Relaxed structures from a DFT study of these cases:
- a 2-atom Al cluster on bare GaN(10-10)
- a single Al adatom on bare GaN(10-10)
- a 3-atom Al cluster on bare GaN(10-10)
- a 4-atom Al cluster on bare GaN(10-10)
- a 5-atom Al cluster on bare GaN(10-10)
- a 6-atom Al cluster on bare GaN(10-10)

They can include metastable forms and reference structures, such as a clean host or a free molecule. Learned potentials proposed many of the starting structures, and made any amorphous part.

A slab (Al5Ga48N48, net moment 1 μB), relaxed in r2SCAN+rVV10 with the first 48 atoms held:
101
Lattice="10.8451 0 0 -4.9375 9.0948 0 0 0 27.6" pbc="T T F"
N 8.517 0.959 2
N 0.464 2.475 2
N 3.256 3.991 2
N 6.048 5.507 2
N -2.005 7.022 2
N 0.787 8.538 2
Ga 1.319 0.9 2.248
Ga 4.111 2.416 2.248
Ga 6.903 3.932 2.248
Ga -1.15 5.448 2.248
Ga 1.642 6.964 2.248
Ga 4.434 8.479 2.248
Ga 6.825 0.746 2.797
Ga -1.228 2.262 2.797
Ga 1.564 3.778 2.797
Ga 4.356 5.293 2.797
Ga -3.697 6.809 2.797
Ga -0.904 8.325 2.797
N 3.105 0.939 2.882
N 5.898 2.455 2.882
N -2.156 3.97 2.882
N 0.637 5.486 2.882
N 3.429 7.002 2.882
N -4.624 8.518 2.882
N 7.118 0.207 4.729
N -0.935 1.723 4.729
N 1.857 3.238 4.729
N 4.649 4.754 4.729
N -3.404 6.27 4.729
N -0.612 7.786 4.729
Ga -0.011 0.02 4.779
Ga 2.781 1.536 4.779
Ga 5.573 3.052 4.779
Ga -2.48 4.567 4.779
Ga 0.312 6.083 4.779
Ga 3.105 7.599 4.779
N 1.699 0.199 5.649
Ga 8.215 1.514 5.622
N 4.491 1.715 5.649
Ga 0.162 3.03 5.622
N 7.284 3.231 5.649
Ga 2.955 4.546 5.622
N -0.77 4.747 5.649
Ga 5.747 6.062 5.622
N 2.023 6.263 5.649
Ga -2.306 7.578 5.622
N 4.815 7.778 5.649
Ga 0.486 9.093 5.622
Ga 1.389 0.771 7.483
N 8.528 0.965 7.468
Ga 4.176 2.293 7.481
N 0.458 2.475 7.47
Ga 6.974 3.8 7.483
N 3.249 4.006 7.484
Ga -1.076 5.313 7.496
N 6.053 5.513 7.477
Ga 1.717 6.822 7.527
N -2.017 7.016 7.473
Ga 4.505 8.345 7.497
N 0.788 8.54 7.482
Ga 6.849 0.765 8.369
N 3.101 0.958 8.381
Ga -1.23 2.271 8.422
N 5.883 2.468 8.384
Ga 1.523 3.799 8.382
N 8.675 3.982 8.385
Ga 4.356 5.338 8.374
N 0.598 5.51 8.433
Ga -3.702 6.824 8.415
N 3.429 7.044 8.435
Ga -0.929 8.322 8.364
N -4.628 8.537 8.393
Ga 0.033 0.029 10.21
N 7.148 0.212 10.238
Ga 2.765 1.524 10.205
N -0.937 1.73 10.235
Ga 5.596 3.034 10.21
N 1.846 3.233 10.224
Ga 8.358 4.496 10.207
N 4.669 4.755 10.24
N -3.395 6.26 10.242
N -0.629 7.766 10.229
Ga 0.305 6.04 10.341
Ga 3.128 7.581 10.342
Ga 5.389 0.066 10.817
Ga 2.871 4.68 10.877
N 4.496 1.698 11.15
N 2.015 6.268 11.139
N 1.734 0.222 11.163
N 7.252 3.195 11.163
Ga 5.772 6.086 11.244
N -0.844 4.739 11.276
Ga -2.296 7.598 11.318
N 4.858 7.822 11.268
Ga 8.242 1.49 11.352
Ga 0.15 2.986 11.395
Al -1.892 5.52 12.673
Al 1.357 1.183 12.818
Al 6.633 3.974 12.801
Al 4.833 9.066 12.756
Al 4.102 2.311 12.906

A slab (Al5Ga48N48, net moment 1 μB), relaxed in r2SCAN+rVV10 with the first 48 atoms held:
101
Lattice="10.8451 0 0 -4.9375 9.0948 0 0 0 27.6" pbc="T T F"
N 8.517 0.959 2
N 0.464 2.475 2
N 3.256 3.991 2
N 6.048 5.507 2
N -2.005 7.022 2
N 0.787 8.538 2
Ga 1.319 0.9 2.248
Ga 4.111 2.416 2.248
Ga 6.903 3.932 2.248
Ga -1.15 5.448 2.248
Ga 1.642 6.964 2.248
Ga 4.434 8.479 2.248
Ga 6.825 0.746 2.797
Ga -1.228 2.262 2.797
Ga 1.564 3.778 2.797
Ga 4.356 5.293 2.797
Ga -3.697 6.809 2.797
Ga -0.904 8.325 2.797
N 3.105 0.939 2.882
N 5.898 2.455 2.882
N -2.156 3.97 2.882
N 0.637 5.486 2.882
N 3.429 7.002 2.882
N -4.624 8.518 2.882
N 7.118 0.207 4.729
N -0.935 1.723 4.729
N 1.857 3.238 4.729
N 4.649 4.754 4.729
N -3.404 6.27 4.729
N -0.612 7.786 4.729
Ga -0.011 0.02 4.779
Ga 2.781 1.536 4.779
Ga 5.573 3.052 4.779
Ga -2.48 4.567 4.779
Ga 0.312 6.083 4.779
Ga 3.105 7.599 4.779
N 1.699 0.199 5.649
Ga 8.215 1.514 5.622
N 4.491 1.715 5.649
Ga 0.162 3.03 5.622
N 7.284 3.231 5.649
Ga 2.955 4.546 5.622
N -0.77 4.747 5.649
Ga 5.747 6.062 5.622
N 2.023 6.263 5.649
Ga -2.306 7.578 5.622
N 4.815 7.778 5.649
Ga 0.486 9.093 5.622
Ga 1.391 0.766 7.495
N 8.515 0.963 7.482
Ga 4.182 2.284 7.486
N 0.476 2.483 7.472
Ga 6.97 3.809 7.485
N 3.249 3.988 7.473
Ga -1.078 5.317 7.486
N 6.041 5.52 7.478
Ga 1.715 6.829 7.495
N -1.999 7.027 7.473
Ga 4.509 8.341 7.519
N 0.774 8.532 7.472
Ga 6.797 0.741 8.367
N 3.102 0.955 8.393
Ga -1.208 2.283 8.367
N 5.893 2.474 8.392
Ga 1.562 3.787 8.425
N 8.675 3.985 8.392
Ga 4.319 5.315 8.373
N 0.625 5.498 8.393
Ga -3.695 6.852 8.373
N 3.394 7.027 8.423
Ga -0.911 8.332 8.426
N -4.626 8.56 8.424
N 7.096 0.19 10.233
Ga 2.821 1.514 10.214
N -0.909 1.732 10.234
Ga 5.555 3.03 10.216
N 1.864 3.236 10.246
Ga -2.452 4.57 10.218
N 4.643 4.745 10.221
Ga 0.31 6.038 10.214
N -3.393 6.27 10.221
N -0.614 7.778 10.246
Ga 0.011 -0.001 10.322
Ga 3.11 7.569 10.322
Ga 8.179 1.581 10.821
Ga 5.67 6.203 10.863
N 4.81 7.788 11.134
N 4.526 1.721 11.175
N 7.29 3.219 11.174
N -0.794 4.722 11.176
N 1.724 0.224 11.254
Ga 0.178 3.016 11.343
Ga 2.96 4.521 11.337
N 1.989 6.255 11.254
Ga -2.29 7.56 11.335
Ga 0.49 9.073 11.343
Al 1.635 1.432 12.73
Al 1.027 6.989 12.729
Al 4.019 2.628 12.79
Al -1.275 5.643 12.79
Al 6.93 3.863 12.899

A slab (Al5Ga48N48, net moment 1 μB), relaxed in r2SCAN+rVV10 with the first 48 atoms held:
101
Lattice="10.8451 0 0 -4.9375 9.0948 0 0 0 27.6" pbc="T T F"
N 8.517 0.959 2
N 0.464 2.475 2
N 3.256 3.991 2
N 6.048 5.507 2
N -2.005 7.022 2
N 0.787 8.538 2
Ga 1.319 0.9 2.248
Ga 4.111 2.416 2.248
Ga 6.903 3.932 2.248
Ga -1.15 5.448 2.248
Ga 1.642 6.964 2.248
Ga 4.434 8.479 2.248
Ga 6.825 0.746 2.797
Ga -1.228 2.262 2.797
Ga 1.564 3.778 2.797
Ga 4.356 5.293 2.797
Ga -3.697 6.809 2.797
Ga -0.904 8.325 2.797
N 3.105 0.939 2.882
N 5.898 2.455 2.882
N -2.156 3.97 2.882
N 0.637 5.486 2.882
N 3.429 7.002 2.882
N -4.624 8.518 2.882
N 7.118 0.207 4.729
N -0.935 1.723 4.729
N 1.857 3.238 4.729
N 4.649 4.754 4.729
N -3.404 6.27 4.729
N -0.612 7.786 4.729
Ga -0.011 0.02 4.779
Ga 2.781 1.536 4.779
Ga 5.573 3.052 4.779
Ga -2.48 4.567 4.779
Ga 0.312 6.083 4.779
Ga 3.105 7.599 4.779
N 1.699 0.199 5.649
Ga 8.215 1.514 5.622
N 4.491 1.715 5.649
Ga 0.162 3.03 5.622
N 7.284 3.231 5.649
Ga 2.955 4.546 5.622
N -0.77 4.747 5.649
Ga 5.747 6.062 5.622
N 2.023 6.263 5.649
Ga -2.306 7.578 5.622
N 4.815 7.778 5.649
Ga 0.486 9.093 5.622
Ga 1.374 0.757 7.482
N 8.508 0.966 7.494
Ga 4.205 2.294 7.49
N 0.453 2.467 7.463
Ga 6.991 3.798 7.544
N 3.268 3.997 7.473
Ga -1.113 5.305 7.468
N 6.058 5.518 7.523
Ga 1.736 6.846 7.471
N -2.013 7.024 7.47
Ga 4.499 8.334 7.516
N 0.789 8.543 7.47
N 3.093 0.965 8.345
N 0.629 5.483 8.264
Ga 6.796 0.756 8.395
Ga -1.236 2.314 8.385
N 5.88 2.478 8.442
Ga 1.554 3.78 8.352
Ga 4.334 5.313 8.398
Ga -3.666 6.834 8.44
N 3.395 7.019 8.442
Ga -0.926 8.358 8.355
N -4.631 8.529 8.396
N -2.153 4.034 8.479
Ga 0.273 6.07 10.005
Ga 2.781 1.525 10.153
N -0.938 1.726 10.224
N 1.859 3.214 10.165
N -0.629 7.771 10.153
Ga 5.853 9.084 10.242
N 7.112 0.166 10.278
Ga 5.616 3.034 10.342
N 4.648 4.735 10.305
Ga -2.396 4.571 10.449
N -3.317 6.304 10.379
Ga 3.1 7.547 10.363
Ga 8.145 1.64 10.878
Ga 5.71 6.199 10.918
N 1.649 0.266 11.11
N 4.476 1.678 11.13
Ga 2.886 4.534 11.111
N 1.897 6.2 11.113
N 4.808 7.77 11.136
N 7.309 3.233 11.177
N -0.583 4.789 11.236
Ga 0.498 8.988 11.208
Ga 0.205 2.98 11.284
Ga -2.236 7.708 11.341
Al 0.608 5.71 12.46
Al 1.215 1.185 12.736
Al 3.956 1.251 12.853
Al -0.332 7.842 13.475
Al -2.538 8.694 14.336

A slab (Al5Ga48N48, net moment 1 μB), relaxed in r2SCAN+rVV10 with the first 48 atoms held:
101
Lattice="10.8451 0 0 -4.9375 9.0948 0 0 0 27.6" pbc="T T F"
N 8.517 0.959 2
N 0.464 2.475 2
N 3.256 3.991 2
N 6.048 5.507 2
N -2.005 7.022 2
N 0.787 8.538 2
Ga 1.319 0.9 2.248
Ga 4.111 2.416 2.248
Ga 6.903 3.932 2.248
Ga -1.15 5.448 2.248
Ga 1.642 6.964 2.248
Ga 4.434 8.479 2.248
Ga 6.825 0.746 2.797
Ga -1.228 2.262 2.797
Ga 1.564 3.778 2.797
Ga 4.356 5.293 2.797
Ga -3.697 6.809 2.797
Ga -0.904 8.325 2.797
N 3.105 0.939 2.882
N 5.898 2.455 2.882
N -2.156 3.97 2.882
N 0.637 5.486 2.882
N 3.429 7.002 2.882
N -4.624 8.518 2.882
N 7.118 0.207 4.729
N -0.935 1.723 4.729
N 1.857 3.238 4.729
N 4.649 4.754 4.729
N -3.404 6.27 4.729
N -0.612 7.786 4.729
Ga -0.011 0.02 4.779
Ga 2.781 1.536 4.779
Ga 5.573 3.052 4.779
Ga -2.48 4.567 4.779
Ga 0.312 6.083 4.779
Ga 3.105 7.599 4.779
N 1.699 0.199 5.649
Ga 8.215 1.514 5.622
N 4.491 1.715 5.649
Ga 0.162 3.03 5.622
N 7.284 3.231 5.649
Ga 2.955 4.546 5.622
N -0.77 4.747 5.649
Ga 5.747 6.062 5.622
N 2.023 6.263 5.649
Ga -2.306 7.578 5.622
N 4.815 7.778 5.649
Ga 0.486 9.093 5.622
Ga 1.414 0.79 7.471
N 8.515 0.961 7.47
Ga 4.17 2.269 7.532
N 0.464 2.48 7.472
Ga 6.955 3.787 7.485
N 3.237 3.99 7.515
Ga -1.057 5.325 7.479
N 6.035 5.499 7.47
Ga 1.735 6.834 7.523
N -1.995 7.028 7.466
Ga 4.479 8.338 7.472
N 0.792 8.551 7.499
N -2.164 3.989 8.334
N -4.624 8.523 8.277
Ga 6.848 0.77 8.412
Ga -1.24 2.287 8.373
N 5.888 2.472 8.415
Ga 1.524 3.763 8.439
Ga 4.344 5.332 8.389
N 0.634 5.5 8.396
Ga -3.7 6.818 8.354
Ga -0.94 8.363 8.381
N 3.051 0.972 8.473
N 3.435 7.054 8.464
Ga -0.003 0.031 10.019
Ga -2.444 4.557 10.131
N -0.934 1.727 10.181
Ga 0.375 6.102 10.24
N -3.385 6.252 10.162
N -0.604 7.793 10.223
N 7.181 0.217 10.313
Ga 5.542 3.005 10.283
N 4.64 4.739 10.262
Ga 2.735 1.482 10.436
N 1.774 3.187 10.374
Ga 3.177 7.595 10.413
Ga 5.373 0.133 10.878
Ga 2.85 4.654 10.907
N 7.283 3.257 11.114
N -0.791 4.819 11.115
N 1.568 0.087 11.229
N 4.478 1.7 11.161
Ga 5.797 6.038 11.156
N 2.037 6.273 11.153
Ga -2.295 7.535 11.24
N 4.99 7.804 11.199
Ga 8.268 1.547 11.301
Ga 0.018 3.022 11.387
Al 6.061 8.801 12.469
Al 7.198 4.226 12.686
Al -1.292 5.745 12.701
Al 9.527 1.415 13.539
Al -1.004 3.732 14.162

A slab (Al5Ga48N48, net moment 1 μB), relaxed in PBEsol with the first 48 atoms held:
101
Lattice="10.8451 0 0 -4.9375 9.0948 0 0 0 27.6" pbc="T T F"
N 8.517 0.959 2
N 0.464 2.475 2
N 3.256 3.991 2
N 6.048 5.507 2
N -2.005 7.022 2
N 0.787 8.538 2
Ga 1.319 0.9 2.248
Ga 4.111 2.416 2.248
Ga 6.903 3.932 2.248
Ga -1.15 5.448 2.248
Ga 1.642 6.964 2.248
Ga 4.434 8.479 2.248
Ga 6.825 0.746 2.797
Ga -1.228 2.262 2.797
Ga 1.564 3.778 2.797
Ga 4.356 5.293 2.797
Ga -3.697 6.809 2.797
Ga -0.904 8.325 2.797
N 3.105 0.939 2.882
N 5.898 2.455 2.882
N -2.156 3.97 2.882
N 0.637 5.486 2.882
N 3.429 7.002 2.882
N -4.624 8.518 2.882
N 7.118 0.207 4.729
N -0.935 1.723 4.729
N 1.857 3.238 4.729
N 4.649 4.754 4.729
N -3.404 6.27 4.729
N -0.612 7.786 4.729
Ga -0.011 0.02 4.779
Ga 2.781 1.536 4.779
Ga 5.573 3.052 4.779
Ga -2.48 4.567 4.779
Ga 0.312 6.083 4.779
Ga 3.105 7.599 4.779
N 1.699 0.199 5.649
Ga 8.215 1.514 5.622
N 4.491 1.715 5.649
Ga 0.162 3.03 5.622
N 7.284 3.231 5.649
Ga 2.955 4.546 5.622
N -0.77 4.747 5.649
Ga 5.747 6.062 5.622
N 2.023 6.263 5.649
Ga -2.306 7.578 5.622
N 4.815 7.778 5.649
Ga 0.486 9.093 5.622
Ga 1.391 0.765 7.5
N 8.515 0.962 7.487
Ga 4.181 2.285 7.489
N 0.476 2.482 7.476
Ga 6.97 3.809 7.486
N 3.25 3.991 7.478
Ga -1.079 5.317 7.489
N 6.041 5.52 7.484
Ga 1.716 6.829 7.5
N -2.002 7.028 7.478
Ga 4.51 8.34 7.526
N 0.774 8.532 7.476
Ga 6.799 0.739 8.378
N 3.101 0.956 8.401
Ga -1.208 2.28 8.378
N 5.893 2.473 8.393
Ga 1.562 3.787 8.428
N 8.676 3.984 8.393
Ga 4.321 5.319 8.385
N 0.624 5.499 8.401
Ga -3.699 6.852 8.385
N 3.393 7.028 8.437
Ga -0.911 8.332 8.428
N -4.627 8.562 8.437
Ga 2.825 1.518 10.225
Ga 5.559 3.03 10.219
Ga -2.454 4.567 10.219
N 4.638 4.744 10.238
Ga 0.304 6.036 10.225
N -3.389 6.274 10.238
N 7.095 0.184 10.252
N -0.904 1.729 10.252
N 1.862 3.237 10.255
Ga 3.111 7.564 10.344
N -0.613 7.781 10.255
Ga -4.923 9.09 10.344
Ga 8.177 1.585 10.831
Ga 5.676 6.192 10.914
N 4.53 1.724 11.181
N 7.289 3.22 11.172
N -0.798 4.718 11.181
N 4.811 7.785 11.159
N 1.73 0.232 11.277
Ga 2.945 4.524 11.332
N 1.978 6.254 11.277
Ga -2.283 7.574 11.33
Ga 0.175 3.022 11.354
Ga 0.486 9.079 11.354
Al 1.671 1.488 12.736
Al 0.957 6.989 12.735
Al 4.082 2.672 12.8
Al -1.349 5.611 12.8
Al 6.877 3.975 12.86

A slab (Al5Ga48N48, net moment 1 μB), relaxed in rev-vdW-DF2 with the first 48 atoms held:
101
Lattice="10.8451 0 0 -4.9375 9.0948 0 0 0 27.6" pbc="T T F"
N 8.517 0.959 2
N 0.464 2.475 2
N 3.256 3.991 2
N 6.048 5.507 2
N -2.005 7.022 2
N 0.787 8.538 2
Ga 1.319 0.9 2.248
Ga 4.111 2.416 2.248
Ga 6.903 3.932 2.248
Ga -1.15 5.448 2.248
Ga 1.642 6.964 2.248
Ga 4.434 8.479 2.248
Ga 6.825 0.746 2.797
Ga -1.228 2.262 2.797
Ga 1.564 3.778 2.797
Ga 4.356 5.293 2.797
Ga -3.697 6.809 2.797
Ga -0.904 8.325 2.797
N 3.105 0.939 2.882
N 5.898 2.455 2.882
N -2.156 3.97 2.882
N 0.637 5.486 2.882
N 3.429 7.002 2.882
N -4.624 8.518 2.882
N 7.118 0.207 4.729
N -0.935 1.723 4.729
N 1.857 3.238 4.729
N 4.649 4.754 4.729
N -3.404 6.27 4.729
N -0.612 7.786 4.729
Ga -0.011 0.02 4.779
Ga 2.781 1.536 4.779
Ga 5.573 3.052 4.779
Ga -2.48 4.567 4.779
Ga 0.312 6.083 4.779
Ga 3.105 7.599 4.779
N 1.699 0.199 5.649
Ga 8.215 1.514 5.622
N 4.491 1.715 5.649
Ga 0.162 3.03 5.622
N 7.284 3.231 5.649
Ga 2.955 4.546 5.622
N -0.77 4.747 5.649
Ga 5.747 6.062 5.622
N 2.023 6.263 5.649
Ga -2.306 7.578 5.622
N 4.815 7.778 5.649
Ga 0.486 9.093 5.622
Ga 1.393 0.762 7.517
N 8.514 0.964 7.501
Ga 4.183 2.281 7.508
N 0.475 2.484 7.491
Ga 6.972 3.805 7.508
N 3.248 3.991 7.492
Ga -1.076 5.314 7.508
N 6.041 5.521 7.499
Ga 1.717 6.826 7.517
N -2 7.029 7.492
Ga 4.511 8.338 7.54
N 0.773 8.534 7.491
Ga 6.8 0.736 8.409
N 3.1 0.957 8.439
Ga -1.207 2.277 8.409
N 5.893 2.474 8.437
N 8.676 3.985 8.438
Ga 4.323 5.31 8.416
N 0.624 5.5 8.439
Ga -3.692 6.846 8.416
Ga 1.565 3.782 8.467
N 3.396 7.027 8.468
Ga -0.909 8.327 8.467
N -4.627 8.559 8.468
N 7.089 0.185 10.295
Ga 2.818 1.512 10.276
N -0.902 1.735 10.295
Ga 5.558 3.022 10.279
N 1.862 3.239 10.303
Ga -2.447 4.564 10.28
N 4.639 4.741 10.284
Ga 0.312 6.039 10.276
N -3.387 6.272 10.284
N -0.615 7.782 10.303
Ga 3.111 7.563 10.381
Ga -4.922 9.09 10.381
Ga 8.183 1.573 10.909
Ga 5.673 6.197 10.956
N 4.806 7.794 11.229
N 1.722 0.223 11.338
N 4.519 1.724 11.266
N 7.288 3.221 11.266
N -0.792 4.727 11.267
N 1.99 6.256 11.338
Ga 0.186 3.015 11.428
Ga 2.958 4.514 11.421
Ga -2.282 7.558 11.42
Ga 0.485 9.066 11.427
Al 1.633 1.414 12.836
Al 1.041 6.981 12.835
Al 4.019 2.63 12.892
Al -1.278 5.643 12.891
Al 6.922 3.882 13.001

A slab (Al5Ga48N48, net moment 1 μB), relaxed in PBEsol with the first 48 atoms held:
101
Lattice="10.8451 0 0 -4.9375 9.0948 0 0 0 27.6" pbc="T T F"
N 8.517 0.959 2
N 0.464 2.475 2
N 3.256 3.991 2
N 6.048 5.507 2
N -2.005 7.022 2
N 0.787 8.538 2
Ga 1.319 0.9 2.248
Ga 4.111 2.416 2.248
Ga 6.903 3.932 2.248
Ga -1.15 5.448 2.248
Ga 1.642 6.964 2.248
Ga 4.434 8.479 2.248
Ga 6.825 0.746 2.797
Ga -1.228 2.262 2.797
Ga 1.564 3.778 2.797
Ga 4.356 5.293 2.797
Ga -3.697 6.809 2.797
Ga -0.904 8.325 2.797
N 3.105 0.939 2.882
N 5.898 2.455 2.882
N -2.156 3.97 2.882
N 0.637 5.486 2.882
N 3.429 7.002 2.882
N -4.624 8.518 2.882
N 7.118 0.207 4.729
N -0.935 1.723 4.729
N 1.857 3.238 4.729
N 4.649 4.754 4.729
N -3.404 6.27 4.729
N -0.612 7.786 4.729
Ga -0.011 0.02 4.779
Ga 2.781 1.536 4.779
Ga 5.573 3.052 4.779
Ga -2.48 4.567 4.779
Ga 0.312 6.083 4.779
Ga 3.105 7.599 4.779
N 1.699 0.199 5.649
Ga 8.215 1.514 5.622
N 4.491 1.715 5.649
Ga 0.162 3.03 5.622
N 7.284 3.231 5.649
Ga 2.955 4.546 5.622
N -0.77 4.747 5.649
Ga 5.747 6.062 5.622
N 2.023 6.263 5.649
Ga -2.306 7.578 5.622
N 4.815 7.778 5.649
Ga 0.486 9.093 5.622
Ga 1.374 0.756 7.486
N 8.508 0.966 7.499
Ga 4.205 2.293 7.494
N 0.452 2.466 7.467
Ga 6.992 3.798 7.547
N 3.269 3.998 7.477
Ga -1.114 5.306 7.472
N 6.059 5.519 7.527
Ga 1.736 6.846 7.476
N -2.014 7.025 7.475
Ga 4.499 8.334 7.521
N 0.789 8.544 7.474
N 0.63 5.483 8.274
Ga 6.796 0.755 8.405
N 3.092 0.964 8.352
Ga -1.237 2.313 8.393
N 5.88 2.479 8.448
Ga 1.553 3.779 8.353
Ga 4.336 5.314 8.404
Ga -0.924 8.356 8.366
N 6.213 8.53 8.405
N -2.154 4.034 8.487
Ga -3.666 6.835 8.45
N 3.394 7.019 8.453
Ga 0.273 6.07 10.022
Ga 2.782 1.518 10.166
N -0.935 1.728 10.238
N 1.855 3.209 10.172
N -0.629 7.771 10.169
N 7.111 0.166 10.292
Ga 5.618 3.033 10.35
N 4.648 4.733 10.317
Ga 5.854 9.084 10.256
N -3.315 6.306 10.391
Ga 3.101 7.549 10.377
Ga -2.4 4.572 10.455
Ga 8.142 1.646 10.885
Ga 5.709 6.205 10.923
N 1.65 0.264 11.13
N 4.479 1.682 11.14
Ga 2.88 4.536 11.094
N 1.901 6.198 11.14
N 7.306 3.238 11.196
N -0.593 4.79 11.249
N 4.807 7.776 11.159
Ga 0.496 8.99 11.227
Ga 0.203 2.989 11.293
Ga -2.234 7.705 11.367
Al 0.593 5.71 12.491
Al 1.204 1.202 12.752
Al 3.925 1.266 12.868
Al -0.329 7.86 13.485
Al -2.56 8.67 14.339

A slab (Al5Ga48N48, net moment 1 μB), relaxed in rev-vdW-DF2 with the first 48 atoms held:
101
Lattice="10.8451 0 0 -4.9375 9.0948 0 0 0 27.6" pbc="T T F"
N 8.517 0.959 2
N 0.464 2.475 2
N 3.256 3.991 2
N 6.048 5.507 2
N -2.005 7.022 2
N 0.787 8.538 2
Ga 1.319 0.9 2.248
Ga 4.111 2.416 2.248
Ga 6.903 3.932 2.248
Ga -1.15 5.448 2.248
Ga 1.642 6.964 2.248
Ga 4.434 8.479 2.248
Ga 6.825 0.746 2.797
Ga -1.228 2.262 2.797
Ga 1.564 3.778 2.797
Ga 4.356 5.293 2.797
Ga -3.697 6.809 2.797
Ga -0.904 8.325 2.797
N 3.105 0.939 2.882
N 5.898 2.455 2.882
N -2.156 3.97 2.882
N 0.637 5.486 2.882
N 3.429 7.002 2.882
N -4.624 8.518 2.882
N 7.118 0.207 4.729
N -0.935 1.723 4.729
N 1.857 3.238 4.729
N 4.649 4.754 4.729
N -3.404 6.27 4.729
N -0.612 7.786 4.729
Ga -0.011 0.02 4.779
Ga 2.781 1.536 4.779
Ga 5.573 3.052 4.779
Ga -2.48 4.567 4.779
Ga 0.312 6.083 4.779
Ga 3.105 7.599 4.779
N 1.699 0.199 5.649
Ga 8.215 1.514 5.622
N 4.491 1.715 5.649
Ga 0.162 3.03 5.622
N 7.284 3.231 5.649
Ga 2.955 4.546 5.622
N -0.77 4.747 5.649
Ga 5.747 6.062 5.622
N 2.023 6.263 5.649
Ga -2.306 7.578 5.622
N 4.815 7.778 5.649
Ga 0.486 9.093 5.622
Ga 1.374 0.751 7.504
N 8.509 0.966 7.513
Ga 4.207 2.288 7.512
N 0.452 2.468 7.482
N 3.269 3.997 7.491
Ga -1.111 5.302 7.491
N 6.058 5.521 7.537
Ga 1.739 6.844 7.494
N -2.013 7.026 7.489
Ga 4.499 8.33 7.544
N 0.787 8.544 7.488
Ga 6.994 3.797 7.563
N 0.632 5.483 8.312
Ga 6.8 0.747 8.44
N 3.091 0.961 8.388
Ga -1.236 2.309 8.427
Ga 1.559 3.773 8.392
Ga 4.337 5.313 8.433
Ga -0.921 8.349 8.405
N 6.212 8.53 8.447
N 5.884 2.477 8.478
N -2.155 4.035 8.524
Ga -3.664 6.83 8.482
N 3.39 7.02 8.501
Ga 0.288 6.062 10.071
Ga 2.776 1.51 10.211
N 1.85 3.213 10.226
N -0.622 7.772 10.221
N 7.105 0.162 10.342
N -0.936 1.732 10.284
N 4.654 4.74 10.348
Ga 5.858 9.082 10.312
Ga 5.623 3.036 10.385
N -3.318 6.311 10.433
Ga -2.406 4.574 10.511
Ga 3.094 7.539 10.453
Ga 8.145 1.634 10.969
Ga 5.711 6.201 11.01
N 1.649 0.267 11.217
N 4.479 1.686 11.188
Ga 2.906 4.511 11.191
N 4.804 7.781 11.248
N 7.302 3.238 11.274
N -0.602 4.808 11.329
N 1.896 6.174 11.253
Ga 0.486 9.01 11.309
Ga 0.193 2.995 11.365
Ga -2.226 7.693 11.454
Al 0.51 5.805 12.57
Al 1.188 1.213 12.83
Al 3.909 1.499 12.951
Al -0.315 7.973 13.581
Al -2.554 8.715 14.453

A slab (Al6Ga48N48), relaxed in r2SCAN+rVV10 with the first 48 atoms held:
102
Lattice="10.8451 0 0 -4.9375 9.0948 0 0 0 27.6" pbc="T T F"
N 8.517 0.959 2
N 0.464 2.475 2
N 3.256 3.991 2
N 6.048 5.507 2
N -2.005 7.022 2
N 0.787 8.538 2
Ga 1.319 0.9 2.248
Ga 4.111 2.416 2.248
Ga 6.903 3.932 2.248
Ga -1.15 5.448 2.248
Ga 1.642 6.964 2.248
Ga 4.434 8.479 2.248
Ga 6.825 0.746 2.797
Ga -1.228 2.262 2.797
Ga 1.564 3.778 2.797
Ga 4.356 5.293 2.797
Ga -3.697 6.809 2.797
Ga -0.904 8.325 2.797
N 3.105 0.939 2.882
N 5.898 2.455 2.882
N -2.156 3.97 2.882
N 0.637 5.486 2.882
N 3.429 7.002 2.882
N -4.624 8.518 2.882
N 7.118 0.207 4.729
N -0.935 1.723 4.729
N 1.857 3.238 4.729
N 4.649 4.754 4.729
N -3.404 6.27 4.729
N -0.612 7.786 4.729
Ga -0.011 0.02 4.779
Ga 2.781 1.536 4.779
Ga 5.573 3.052 4.779
Ga -2.48 4.567 4.779
Ga 0.312 6.083 4.779
Ga 3.105 7.599 4.779
N 1.699 0.199 5.649
Ga 8.215 1.514 5.622
N 4.491 1.715 5.649
Ga 0.162 3.03 5.622
N 7.284 3.231 5.649
Ga 2.955 4.546 5.622
N -0.77 4.747 5.649
Ga 5.747 6.062 5.622
N 2.023 6.263 5.649
Ga -2.306 7.578 5.622
N 4.815 7.778 5.649
Ga 0.486 9.093 5.622
Ga 1.359 0.773 7.467
N 8.511 0.965 7.494
Ga 4.223 2.31 7.475
N 0.443 2.48 7.474
Ga 6.96 3.78 7.528
N 3.257 3.993 7.473
Ga -1.091 5.296 7.484
N 6.016 5.496 7.511
Ga 1.737 6.846 7.483
N -2.015 7.013 7.469
Ga 4.511 8.348 7.527
N 0.821 8.561 7.467
N 3.113 0.94 8.266
N 0.625 5.517 8.332
Ga 7.117 6.839 8.34
Ga -0.876 8.339 8.313
Ga 6.819 0.788 8.448
Ga 9.608 2.26 8.44
Ga 1.54 3.812 8.359
N 8.67 3.982 8.407
N 3.416 7.016 8.415
N -4.612 8.563 8.443
N 5.86 2.495 8.502
Ga 4.302 5.281 8.453
Ga 2.825 1.587 9.995
N -0.58 7.768 10.144
N 1.866 3.247 10.164
Ga 8.372 4.529 10.247
Ga 0.337 6.05 10.158
N 7.106 0.221 10.268
N -0.918 1.699 10.283
N 7.44 6.26 10.253
Ga 3.124 7.605 10.283
Ga 0.026 0.024 10.374
Ga 5.559 3.005 10.444
N 4.566 4.7 10.377
Ga -2.317 7.69 10.795
Ga 5.636 6.168 10.901
N -0.747 4.754 11.065
N 4.833 7.783 11.121
N 1.866 0.26 11.185
N 4.371 1.619 11.223
Ga 0.202 2.999 11.193
N 7.278 3.314 11.245
N 1.971 6.322 11.151
Ga 0.497 9.04 11.308
Ga 8.262 1.335 11.354
Ga 2.807 4.541 11.419
Al 2.936 1.302 12.451
Al 1.274 7.129 12.753
Al 8.166 3.177 12.894
Al -0.579 4.839 12.985
Al 1.52 3.079 13.5
Al 2.022 5.343 14.311
